Relaxed surfaces of MoSc3Ti4N8 (R-3m)

Miller indices refer to the conventional cell with roughly a = 6.1 Å, c = 15.0 Å. A slab's termination, or an adsorbate's site, needn't be the most stable one. Unless it was free, the lattice is the bulk crystal's, which may come from another functional.

A (01-12) slab (2 Mo, 16 N, 6 Sc and 8 Ti atoms), relaxed in RPBE with the first 16 atoms held:
32
Lattice="6.1651 0 0 0 6.1889 0 0 0 21.5339" pbc="T T F"
N 1.538 1.512 9.638
N 4.627 1.512 9.638
Ti 0 0.024 9.677
Ti 3.083 0.024 9.677
Sc 0 3.118 9.677
Mo 3.083 3.118 9.677
N 1.538 4.724 9.716
N 4.627 4.724 9.716
N 0 6.169 11.818
N 3.083 6.17 11.823
Sc 1.541 1.583 11.861
Sc 4.624 1.583 11.861
N 0 3.184 11.899
N 3.083 3.186 11.904
Ti 1.541 4.677 11.861
Ti 4.624 4.677 11.861
N 3.083 3.065 7.387
N 3.083 0.11 7.504
N 0 3.046 7.457
Sc 1.556 4.663 7.531
Sc 4.609 4.663 7.531
N 0 0.092 7.553
Ti 1.582 1.606 7.662
Ti 4.583 1.606 7.662
Ti 0 3.123 13.914
Ti 3.083 3.208 13.902
Mo 0 6.086 13.853
Sc 3.083 0.054 14.055
N 1.505 1.615 14.087
N 4.66 1.615 14.087
N 1.55 4.594 14.089
N 4.616 4.594 14.089

A (01-12) slab (2 Mo, 16 N, 6 Sc and 8 Ti atoms), relaxed in RPBE with the first 16 atoms held:
32
Lattice="6.1651 0 0 0 6.1889 0 0 0 21.5339" pbc="T T F"
Sc 3.083 0.054 6.229
N 1.505 1.615 6.197
N 4.66 1.615 6.197
N 1.55 4.594 6.195
N 4.616 4.594 6.195
Ti 0 3.123 6.37
Ti 3.083 3.208 6.382
Mo 0 6.086 6.431
Sc 1.541 1.583 8.423
Sc 4.624 1.583 8.423
N 0 3.184 8.385
N 3.083 3.186 8.38
Ti 1.541 4.677 8.423
Ti 4.624 4.677 8.423
N 0 6.169 8.466
N 3.083 6.17 8.461
Ti 0 0.018 10.585
N 1.52 1.486 10.642
N 4.645 1.486 10.642
Sc 0 3.135 10.6
N 1.567 4.679 10.621
N 4.599 4.679 10.621
Ti 3.083 6.169 10.585
Mo 3.083 3.018 10.766
Ti 1.586 1.59 12.634
Ti 4.579 1.59 12.634
N 0 0.066 12.74
N 3.083 0.089 12.783
N 0 3.024 12.832
Sc 1.552 4.648 12.791
Sc 4.613 4.648 12.791
N 3.083 3.044 12.994

A (01-12) slab with CO added as an adsorbate (1 C, 2 Mo, 16 N, 1 O, 6 Sc and 8 Ti atoms), relaxed in RPBE with the first 16 atoms held:
34
Lattice="6.1651 0 0 0 6.1889 0 0 0 21.5339" pbc="T T F"
N 3.083 3.065 6.137
N 0 3.046 6.207
N 0 0.092 6.303
N 3.083 0.11 6.254
Sc 1.556 4.663 6.281
Sc 4.609 4.663 6.281
Ti 1.582 1.606 6.412
Ti 4.583 1.606 6.412
Ti 0 0.024 8.427
Ti 3.083 0.024 8.427
N 1.538 1.512 8.388
N 4.627 1.512 8.388
Sc 0 3.118 8.427
Mo 3.083 3.118 8.427
N 1.538 4.724 8.466
N 4.627 4.724 8.466
N 0 6.188 10.533
Sc 1.544 1.573 10.623
Sc 4.621 1.572 10.623
N 3.082 0.006 10.674
N 0 3.195 10.706
N 3.083 3.225 10.677
Ti 1.518 4.744 10.684
Ti 4.647 4.744 10.684
Ti 0 3.137 12.697
Ti 3.083 3.174 12.655
Mo 0 0.008 12.842
N 1.556 1.711 12.829
N 4.61 1.709 12.828
N 1.571 4.612 12.784
N 4.595 4.612 12.784
Sc 3.083 0.078 12.891
C 6.164 6.167 14.82
O 6.163 6.127 15.992

A (01-12) slab (2 Mo, 16 N, 6 Sc and 8 Ti atoms), relaxed in RPBE with the first 16 atoms held:
32
Lattice="6.1651 0 0 0 6.1889 0 0 0 21.5339" pbc="T T F"
N 3.083 3.065 6.137
N 0 3.046 6.207
N 0 0.092 6.303
N 3.083 0.11 6.254
Sc 1.556 4.663 6.281
Sc 4.609 4.663 6.281
Ti 1.582 1.606 6.412
Ti 4.583 1.606 6.412
Ti 0 0.024 8.427
Ti 3.083 0.024 8.427
N 1.538 1.512 8.388
N 4.627 1.512 8.388
Sc 0 3.118 8.427
Mo 3.083 3.118 8.427
N 1.538 4.724 8.466
N 4.627 4.724 8.466
N 0 0.031 10.521
Sc 1.559 1.59 10.595
Sc 4.606 1.59 10.595
N 3.083 0.001 10.654
N 0 3.183 10.69
N 3.083 3.231 10.695
Ti 1.503 4.747 10.698
Ti 4.662 4.747 10.698
Mo 0 6.092 12.598
Ti 0 3.097 12.682
Ti 3.083 3.234 12.664
Sc 3.083 0.089 12.848
N 1.507 1.64 12.842
N 4.658 1.64 12.842
N 1.549 4.611 12.869
N 4.616 4.611 12.869
